Relaxed structures: P-3m1 PdTe2(0001) on P21/c Pd7Se2(100)

7 cells of PdTe2(0001) on 2 of Pd7Se2(100), with [1-540] along [010]; the film is strained by +1.8% and +0.0% in the plane and −0.9% along its normal. The learned potential PET-MAD placed the film on the substrate, for up to three pairs of terminations. DFT then relaxed up to 6 Å on each side of the interface, with the rest of the substrate held and the rest of the film rigid, and the same atoms of each slab alone.

The interface (105 Pd, 24 Se and 42 Te atoms), relaxed in r2SCAN+rVV10:
171
Lattice="-10.7283 0 0 -5.3641 -9.4575 0 0 0 43.2" pbc="T T F"
Se -12.131 -6.902 6.565
Se -6.767 -6.902 6.565
Se -6.631 -2.182 6.561
Se -1.267 -2.182 6.561
Pd -13.568 -8.829 6.876
Pd -8.204 -8.829 6.876
Pd -10.565 -4.116 6.869
Pd -5.201 -4.116 6.869
Pd -14.241 -6.339 7.76
Pd -8.877 -6.339 7.76
Pd -9.892 -1.619 7.76
Pd -4.528 -1.619 7.76
Pd -10.752 -8.406 7.987
Pd -5.388 -8.406 7.987
Pd -8.02 -3.678 7.982
Pd -2.656 -3.678 7.982
Pd -11.572 -5.785 8.672
Pd -6.208 -5.785 8.672
Pd -7.201 -1.06 8.664
Pd -1.837 -1.06 8.664
Se -9.447 -4.861 9.618
Se -4.083 -4.861 9.618
Se -9.327 -0.135 9.616
Se -3.963 -0.135 9.616
Pd -12.912 -7.894 9.75
Pd -7.548 -7.894 9.75
Pd -11.228 -3.162 9.752
Pd -5.863 -3.162 9.752
Pd -10.148 -7.202 10.751
Pd -4.784 -7.202 10.751
Pd -8.626 -2.471 10.75
Pd -3.261 -2.471 10.75
Pd -12.885 -5.277 11.106
Pd -7.521 -5.277 11.106
Pd -5.889 -0.548 11.105
Pd -0.525 -0.548 11.105
Pd -13.843 -9.336 12.029
Pd -8.479 -9.336 12.029
Pd -10.295 -4.608 12.029
Pd -4.931 -4.608 12.029
Se -12.187 -7.494 12.137
Se -6.823 -7.494 12.137
Se -11.951 -2.766 12.137
Se -6.587 -2.766 12.137
Pd -14.253 -6.753 13.258
Pd -8.889 -6.753 13.258
Pd -9.886 -2.024 13.258
Pd -4.522 -2.024 13.258
Pd -10.728 -8.742 13.66
Pd -5.364 -8.742 13.66
Pd -8.046 -4.013 13.66
Pd -2.682 -4.013 13.66
Pd -11.57 -6.002 14.063
Pd -6.206 -6.002 14.063
Pd -7.204 -1.273 14.063
Pd -1.84 -1.273 14.063
Se -9.505 -5.261 15.183
Se -4.141 -5.261 15.183
Se -9.269 -0.532 15.183
Se -3.905 -0.532 15.183
Pd -12.978 -8.148 15.291
Pd -7.613 -8.148 15.291
Pd -11.161 -3.419 15.291
Pd -5.797 -3.419 15.291
Pd -10.197 -7.5 16.265
Pd -4.833 -7.5 16.265
Pd -8.577 -2.771 16.265
Pd -3.213 -2.771 16.265
Pd -12.879 -5.613 16.612
Pd -7.515 -5.613 16.612
Pd -5.895 -0.885 16.612
Pd -0.531 -0.885 16.612
Se -6.869 -7.789 17.649
Pd -10.224 -4.955 17.592
Pd -4.936 -4.976 17.57
Pd -8.442 -0.21 17.561
Pd -3.132 -0.219 17.568
Se -12.246 -7.768 17.702
Se -11.888 -3.143 17.651
Se -6.595 -3.092 17.712
Pd -9.867 -2.3 18.814
Pd -8.885 -7.11 18.877
Pd -4.566 -2.406 18.886
Pd -14.241 -7.068 18.977
Pd -10.787 -9.117 19.092
Pd -5.364 -9.027 19.07
Pd -2.658 -4.372 19.132
Pd -8.033 -4.264 19.295
Pd -1.838 -1.696 19.482
Pd -11.555 -6.323 19.585
Pd -6.281 -6.293 19.62
Pd -7.252 -1.548 19.678
Pd -7.484 -8.73 20.706
Se -4.291 -5.335 20.668
Se -3.926 -0.857 20.685
Se -9.303 -0.646 20.676
Se -9.363 -5.633 20.776
Pd -11.018 -3.841 20.786
Pd -12.93 -8.413 21.09
Pd -5.926 -3.566 21.157
Pd -10.176 -7.93 21.457
Pd -4.893 -7.622 21.735
Pd -2.914 -3.29 21.7
Pd -8.634 -2.683 22.046
Pd -11.451 -1.357 22.013
Pd -5.932 -0.952 22.215
Pd -12.134 -5.932 22.343
Pd -7.706 -6.729 22.371
Te -7.109 -4.478 23.377
Te -11.187 -3.558 23.456
Te -6.464 -8.753 23.603
Te -14.291 -6.332 23.757
Te -4.216 -2.322 23.755
Te -8.033 -0.745 23.791
Te -10.412 -7.611 23.951
Pd -8.789 -3.064 25.024
Pd -1.913 -1.738 24.984
Pd -5.017 -4.439 25.139
Pd -15.003 -8.465 25.204
Pd -8.101 -7.138 25.173
Pd -11.948 -5.83 25.213
Pd -5.781 -0.414 25.213
Te -9.569 -5.244 26.405
Te -2.671 -3.982 26.442
Te -10.373 -1.323 26.395
Te -5.832 -6.625 26.485
Te -6.54 -2.654 26.507
Te -3.411 -0.005 26.468
Te -12.712 -8.08 26.583
Te -6.541 -8.956 28.849
Te -10.372 -7.605 28.849
Te -14.204 -6.254 28.849
Te -7.307 -4.903 28.849
Te -11.138 -3.552 28.849
Te -4.242 -2.201 28.849
Te -8.073 -0.85 28.849
Pd -14.959 -8.501 30.198
Pd -8.062 -7.15 30.198
Pd -11.894 -5.799 30.198
Pd -4.997 -4.448 30.198
Pd -8.828 -3.097 30.198
Pd -1.932 -1.746 30.198
Pd -5.763 -0.395 30.198
Te -8.815 -9.396 31.545
Te -12.647 -8.045 31.545
Te -5.75 -6.694 31.545
Te -9.582 -5.343 31.545
Te -2.685 -3.992 31.545
Te -6.516 -2.641 31.545
Te -10.348 -1.29 31.545
Te -6.497 -8.932 33.975
Te -10.328 -7.581 33.975
Te -14.16 -6.23 33.975
Te -7.263 -4.878 33.975
Te -11.094 -3.527 33.975
Te -4.198 -2.176 33.975
Te -8.029 -0.825 33.975
Pd -14.912 -8.475 35.301
Pd -8.015 -7.124 35.301
Pd -11.847 -5.773 35.301
Pd -4.95 -4.421 35.301
Pd -8.782 -3.07 35.301
Pd -1.885 -1.719 35.301
Pd -5.716 -0.368 35.301
Te -8.766 -9.366 36.647
Te -12.598 -8.015 36.647
Te -5.701 -6.664 36.647
Te -9.533 -5.313 36.647
Te -2.636 -3.962 36.647
Te -6.467 -2.611 36.647
Te -10.299 -1.26 36.647

The strained slab of P-3m1 PdTe2(0001) alone (21 Pd and 42 Te atoms), relaxed in r2SCAN+rVV10:
63
Lattice="-10.7283 0 0 -5.3641 -9.4575 0 0 0 25.92" pbc="T T F"
Te -6.561 -8.957 6.511
Te -10.394 -7.607 6.511
Te -14.224 -6.255 6.512
Te -7.328 -4.905 6.513
Te -11.157 -3.552 6.513
Te -4.262 -2.201 6.511
Te -8.094 -0.85 6.512
Pd -14.978 -8.499 7.857
Pd -8.082 -7.148 7.857
Pd -11.913 -5.797 7.857
Pd -5.016 -4.445 7.856
Pd -8.847 -3.095 7.857
Pd -1.952 -1.743 7.857
Pd -5.782 -0.394 7.857
Te -8.837 -9.392 9.182
Te -12.668 -8.042 9.181
Te -5.772 -6.69 9.181
Te -9.604 -5.339 9.182
Te -2.707 -3.988 9.182
Te -6.538 -2.638 9.182
Te -10.37 -1.286 9.181
Te -6.514 -8.918 11.611
Te -10.346 -7.567 11.611
Te -14.177 -6.215 11.611
Te -7.28 -4.864 11.611
Te -11.112 -3.513 11.611
Te -4.215 -2.162 11.611
Te -8.047 -0.811 11.611
Pd -14.932 -8.463 12.96
Pd -8.036 -7.112 12.96
Pd -11.867 -5.761 12.96
Pd -4.971 -4.41 12.96
Pd -8.802 -3.059 12.96
Pd -1.905 -1.708 12.96
Pd -5.737 -0.356 12.96
Te -8.789 -9.358 14.307
Te -12.62 -8.007 14.307
Te -5.724 -6.655 14.307
Te -9.555 -5.304 14.307
Te -2.658 -3.953 14.307
Te -6.49 -2.602 14.307
Te -10.322 -1.251 14.307
Te -6.47 -8.893 16.737
Te -10.302 -7.542 16.737
Te -14.133 -6.191 16.737
Te -7.237 -4.84 16.737
Te -11.068 -3.489 16.737
Te -4.171 -2.138 16.737
Te -8.003 -0.787 16.737
Pd -14.886 -8.436 18.063
Pd -7.989 -7.085 18.063
Pd -11.82 -5.734 18.063
Pd -4.924 -4.383 18.063
Pd -8.755 -3.032 18.063
Pd -1.859 -1.681 18.063
Pd -5.69 -0.33 18.063
Te -8.74 -9.328 19.409
Te -12.571 -7.977 19.409
Te -5.675 -6.626 19.409
Te -9.506 -5.274 19.409
Te -2.609 -3.923 19.409
Te -6.441 -2.572 19.409
Te -10.272 -1.221 19.409

The interface (105 Pd, 24 Se and 42 Te atoms), relaxed in r2SCAN+rVV10:
171
Lattice="-10.7283 0 0 -5.3641 -9.4575 0 0 0 44.8" pbc="T T F"
Pd -12.711 -5.345 7.284
Pd -7.347 -5.345 7.284
Pd -6.066 -0.617 7.291
Pd -0.702 -0.617 7.291
Se -12.217 -7.72 7.768
Se -6.853 -7.72 7.768
Se -11.926 -2.993 7.766
Se -6.561 -2.993 7.766
Pd -14.015 -9.35 7.983
Pd -8.651 -9.35 7.983
Pd -10.127 -4.621 7.979
Pd -4.763 -4.621 7.979
Pd -14.214 -6.822 9.111
Pd -8.85 -6.822 9.111
Pd -9.926 -2.096 9.113
Pd -4.561 -2.096 9.113
Pd -10.755 -8.765 9.583
Pd -5.391 -8.765 9.583
Pd -8.022 -4.036 9.577
Pd -2.658 -4.036 9.577
Pd -11.56 -6.121 9.82
Pd -6.196 -6.121 9.82
Pd -7.218 -1.393 9.82
Pd -1.854 -1.393 9.82
Se -9.538 -5.349 10.96
Se -4.173 -5.349 10.96
Se -9.239 -0.622 10.96
Se -3.875 -0.622 10.96
Pd -12.964 -8.216 11.125
Pd -7.6 -8.216 11.125
Pd -11.18 -3.487 11.126
Pd -5.815 -3.487 11.126
Pd -10.164 -7.542 12.105
Pd -4.8 -7.542 12.105
Pd -8.611 -2.812 12.105
Pd -3.247 -2.812 12.105
Pd -12.879 -5.613 12.397
Pd -7.515 -5.613 12.397
Pd -5.895 -0.885 12.397
Pd -0.531 -0.885 12.397
Pd -10.295 -4.965 13.371
Pd -4.931 -4.965 13.371
Pd -8.479 -0.237 13.371
Pd -3.115 -0.237 13.371
Se -12.187 -7.852 13.479
Se -6.823 -7.852 13.479
Se -11.951 -3.123 13.479
Se -6.587 -3.123 13.479
Pd -14.253 -7.111 14.599
Pd -8.889 -7.111 14.599
Pd -9.886 -2.382 14.599
Pd -4.522 -2.382 14.599
Pd -10.728 -9.1 15.002
Pd -5.364 -9.1 15.002
Pd -8.046 -4.371 15.002
Pd -2.682 -4.371 15.002
Pd -11.571 -6.36 15.404
Pd -6.206 -6.36 15.404
Pd -7.204 -1.631 15.404
Pd -1.84 -1.631 15.404
Se -9.505 -5.619 16.524
Se -4.141 -5.619 16.524
Se -9.27 -0.89 16.524
Se -3.905 -0.89 16.524
Pd -12.978 -8.505 16.633
Pd -7.613 -8.505 16.633
Pd -11.161 -3.777 16.633
Pd -5.797 -3.777 16.633
Pd -10.197 -7.857 17.606
Pd -4.833 -7.857 17.606
Pd -8.577 -3.129 17.606
Pd -3.213 -3.129 17.606
Pd -7.523 -6.011 17.918
Pd -12.905 -5.967 17.956
Pd -5.892 -1.153 17.954
Pd -11.268 -1.147 17.959
Pd -10.332 -5.257 18.883
Pd -4.986 -5.299 18.945
Pd -8.517 -0.574 18.891
Pd -3.12 -0.543 18.913
Se -12.171 -8.201 18.999
Se -11.893 -3.353 19.029
Se -6.54 -3.349 18.983
Se -6.817 -8.167 19.099
Pd -14.195 -7.481 20.125
Pd -8.942 -7.379 20.052
Pd -9.876 -2.678 20.238
Pd -4.501 -2.638 20.171
Pd -7.978 -4.684 20.402
Pd -2.647 -4.601 20.479
Pd -10.718 -9.343 20.585
Pd -5.32 -9.341 20.615
Pd -11.605 -6.634 20.9
Pd -7.172 -1.868 20.88
Pd -1.817 -1.849 20.96
Se -4.567 -5.773 21.42
Pd -6.78 -6.878 21.694
Se -9.552 -5.802 21.922
Se -3.849 -1.091 22.024
Se -9.144 -1.123 22.058
Pd -5.942 -3.968 22.234
Pd -12.85 -8.698 22.276
Pd -11.356 -4.078 22.301
Pd -9.161 -8.101 22.856
Pd -8.596 -3.482 22.907
Pd -6.657 -9.383 23.013
Pd -3.271 -3.394 23.056
Pd -4.454 -7.502 23.211
Te -11.315 -8.234 24.392
Te -7.126 -7.019 24.397
Te -6.483 -2.866 24.531
Te -3.229 -5.561 24.57
Te -10.39 -4.059 24.747
Te -2.39 -1.556 24.779
Te -9.579 -0.155 24.83
Pd -8.74 -8.732 25.858
Pd -7.97 -4.632 25.91
Pd -11.769 -6.042 26.004
Pd -4.135 -3.365 25.964
Pd -7.175 -0.606 25.998
Pd -4.895 -7.346 26.082
Pd -11.004 -1.965 26.286
Te -9.432 -6.49 27.237
Te -5.706 -5.119 27.3
Te -4.852 -1.07 27.266
Te -6.48 -9.11 27.401
Te -13.275 -7.833 27.384
Te -12.595 -3.869 27.445
Te -8.626 -2.412 27.446
Te -10.954 -8.269 29.75
Te -7.122 -6.918 29.75
Te -3.291 -5.566 29.75
Te -10.188 -4.215 29.75
Te -6.356 -2.864 29.75
Te -2.525 -1.513 29.75
Te -9.421 -0.162 29.75
Pd -8.644 -8.723 31.098
Pd -4.813 -7.372 31.098
Pd -11.709 -6.021 31.098
Pd -7.878 -4.67 31.098
Pd -4.046 -3.319 31.098
Pd -10.943 -1.968 31.098
Pd -7.112 -0.617 31.098
Te -6.332 -9.18 32.445
Te -13.229 -7.829 32.445
Te -9.397 -6.478 32.445
Te -5.566 -5.127 32.445
Te -12.463 -3.776 32.445
Te -8.631 -2.424 32.445
Te -4.799 -1.073 32.445
Te -10.91 -8.293 34.876
Te -7.079 -6.942 34.876
Te -3.247 -5.591 34.876
Te -10.144 -4.24 34.876
Te -6.312 -2.889 34.876
Te -2.481 -1.538 34.876
Te -9.377 -0.186 34.876
Pd -8.597 -8.75 36.201
Pd -4.766 -7.399 36.201
Pd -11.663 -6.048 36.201
Pd -7.831 -4.697 36.201
Pd -3.999 -3.346 36.201
Pd -10.896 -1.995 36.201
Pd -7.065 -0.643 36.201
Te -6.283 -9.21 37.547
Te -13.18 -7.859 37.547
Te -9.348 -6.508 37.547
Te -5.517 -5.157 37.547
Te -12.414 -3.805 37.547
Te -8.582 -2.454 37.547
Te -4.75 -1.103 37.547

The interface (105 Pd, 24 Se and 42 Te atoms), relaxed in r2SCAN+rVV10:
171
Lattice="-10.7283 0 0 -5.3641 -9.4575 0 0 0 44.8" pbc="T T F"
Se -11.568 -8.361 7.306
Se -6.203 -8.361 7.306
Se -12.584 -3.632 7.3
Se -7.22 -3.632 7.3
Pd -8.86 -1.925 7.748
Pd -3.495 -1.925 7.748
Pd -9.924 -6.654 7.757
Pd -4.56 -6.654 7.757
Pd -12.642 -6.107 7.794
Pd -7.277 -6.107 7.794
Pd -11.504 -1.378 7.799
Pd -6.14 -1.378 7.799
Pd -13.553 -8.808 8.543
Pd -8.189 -8.808 8.543
Pd -10.593 -4.074 8.543
Pd -5.229 -4.074 8.543
Pd -10.706 -8.71 9.627
Pd -5.341 -8.71 9.627
Pd -8.078 -3.982 9.623
Pd -2.714 -3.982 9.623
Pd -14.097 -6.691 10.102
Pd -8.733 -6.691 10.102
Pd -10.043 -1.962 10.102
Pd -4.679 -1.962 10.102
Pd -11.447 -6.047 10.335
Pd -6.083 -6.047 10.335
Pd -7.329 -1.323 10.338
Pd -1.965 -1.323 10.338
Se -9.483 -4.934 11.475
Se -4.119 -4.934 11.475
Se -9.294 -0.202 11.472
Se -3.929 -0.202 11.472
Pd -12.658 -8.277 11.579
Pd -7.294 -8.277 11.579
Pd -11.483 -3.549 11.577
Pd -6.119 -3.549 11.577
Pd -10.197 -7.5 12.538
Pd -4.833 -7.5 12.538
Pd -8.577 -2.771 12.538
Pd -3.213 -2.771 12.538
Pd -12.879 -5.613 12.885
Pd -7.515 -5.613 12.885
Pd -5.895 -0.885 12.885
Pd -0.531 -0.885 12.885
Pd -10.295 -4.965 13.859
Pd -4.931 -4.965 13.859
Pd -8.479 -0.237 13.859
Pd -3.115 -0.237 13.859
Se -12.187 -7.852 13.967
Se -6.823 -7.852 13.967
Se -11.951 -3.123 13.967
Se -6.587 -3.123 13.967
Pd -14.253 -7.111 15.087
Pd -8.889 -7.111 15.087
Pd -9.886 -2.382 15.087
Pd -4.522 -2.382 15.087
Pd -10.728 -9.1 15.49
Pd -5.364 -9.1 15.49
Pd -8.046 -4.371 15.49
Pd -2.682 -4.371 15.49
Pd -11.571 -6.36 15.892
Pd -6.206 -6.36 15.892
Pd -7.204 -1.631 15.892
Pd -1.84 -1.631 15.892
Se -9.505 -5.619 17.012
Se -4.141 -5.619 17.012
Se -9.27 -0.89 17.012
Se -3.905 -0.89 17.012
Pd -12.978 -8.505 17.121
Pd -7.613 -8.505 17.121
Pd -11.161 -3.777 17.121
Pd -5.797 -3.777 17.121
Pd -8.584 -3.139 18.02
Pd -10.218 -7.837 18.128
Pd -4.833 -7.806 18.095
Pd -3.206 -3.15 18.053
Pd -7.542 -6.094 18.405
Pd -12.878 -5.868 18.352
Pd -5.908 -1.137 18.395
Pd -11.241 -1.048 18.456
Pd -5.017 -5.244 19.422
Se -6.557 -3.286 19.416
Se -11.888 -3.238 19.406
Pd -3.145 -0.605 19.379
Se -12.323 -7.951 19.537
Pd -8.417 -0.471 19.507
Se -6.714 -8.254 19.599
Pd -10.417 -5.358 19.555
Pd -9.812 -2.7 20.499
Pd -8.807 -7.574 20.651
Pd -14.321 -7.17 20.683
Pd -4.466 -2.737 20.652
Pd -7.974 -4.697 20.775
Pd -10.862 -9.263 20.89
Pd -13.126 -4.608 20.886
Pd -15.988 -9.39 21.23
Pd -7.053 -2.107 21.515
Pd -1.838 -1.838 21.469
Pd -6.274 -6.765 21.641
Se -4.574 -5.003 21.937
Pd -11.937 -6.72 22.097
Se -9.656 -5.83 22.057
Pd -13.213 -9.03 22.316
Se -4.018 -1.001 22.339
Se -9.229 -1.517 22.476
Pd -11.14 -3.894 22.763
Pd -7.524 -8.882 23.141
Pd -6.729 -4.367 23.257
Te -1.26 -1.713 24.26
Te -6.061 -6.847 24.38
Te -12.699 -5.455 24.405
Te -9.825 -8.045 24.625
Te -9.045 -3.986 24.661
Te -5.264 -2.627 24.656
Te -13.54 -9.257 24.834
Pd -2.889 -3.135 25.869
Pd -7.561 -8.43 25.991
Pd -14.4 -7.089 25.982
Pd -10.517 -5.809 26.019
Pd -9.766 -1.707 25.988
Pd -6.709 -4.435 26.091
Pd -5.908 -0.375 26.068
Te -5.283 -8.941 27.282
Te -4.362 -4.883 27.305
Te -11.333 -3.522 27.261
Te -3.576 -0.875 27.273
Te -12.069 -7.554 27.368
Te -8.238 -6.214 27.416
Te -7.468 -2.182 27.401
Te -13.574 -9.396 29.727
Te -9.742 -8.044 29.727
Te -5.911 -6.693 29.727
Te -12.808 -5.342 29.727
Te -8.976 -3.991 29.727
Te -5.145 -2.64 29.727
Te -1.313 -1.289 29.727
Pd -7.433 -8.499 31.076
Pd -14.329 -7.148 31.076
Pd -10.498 -5.797 31.076
Pd -6.666 -4.446 31.076
Pd -2.835 -3.095 31.076
Pd -9.732 -1.744 31.076
Pd -5.9 -0.393 31.076
Te -5.12 -8.956 32.423
Te -12.017 -7.604 32.423
Te -8.186 -6.253 32.423
Te -4.354 -4.902 32.423
Te -11.251 -3.551 32.423
Te -7.419 -2.2 32.423
Te -3.588 -0.849 32.423
Te -13.53 -9.42 34.853
Te -9.699 -8.069 34.853
Te -5.867 -6.718 34.853
Te -12.764 -5.367 34.853
Te -8.932 -4.015 34.853
Te -5.101 -2.664 34.853
Te -1.269 -1.313 34.853
Pd -7.386 -8.526 36.179
Pd -14.283 -7.175 36.179
Pd -10.451 -5.824 36.179
Pd -6.62 -4.473 36.179
Pd -2.788 -3.121 36.179
Pd -9.685 -1.77 36.179
Pd -5.853 -0.419 36.179
Te -15.8 -8.985 37.525
Te -11.968 -7.634 37.525
Te -8.137 -6.283 37.525
Te -4.305 -4.932 37.525
Te -11.202 -3.581 37.525
Te -7.37 -2.23 37.525
Te -3.539 -0.879 37.525
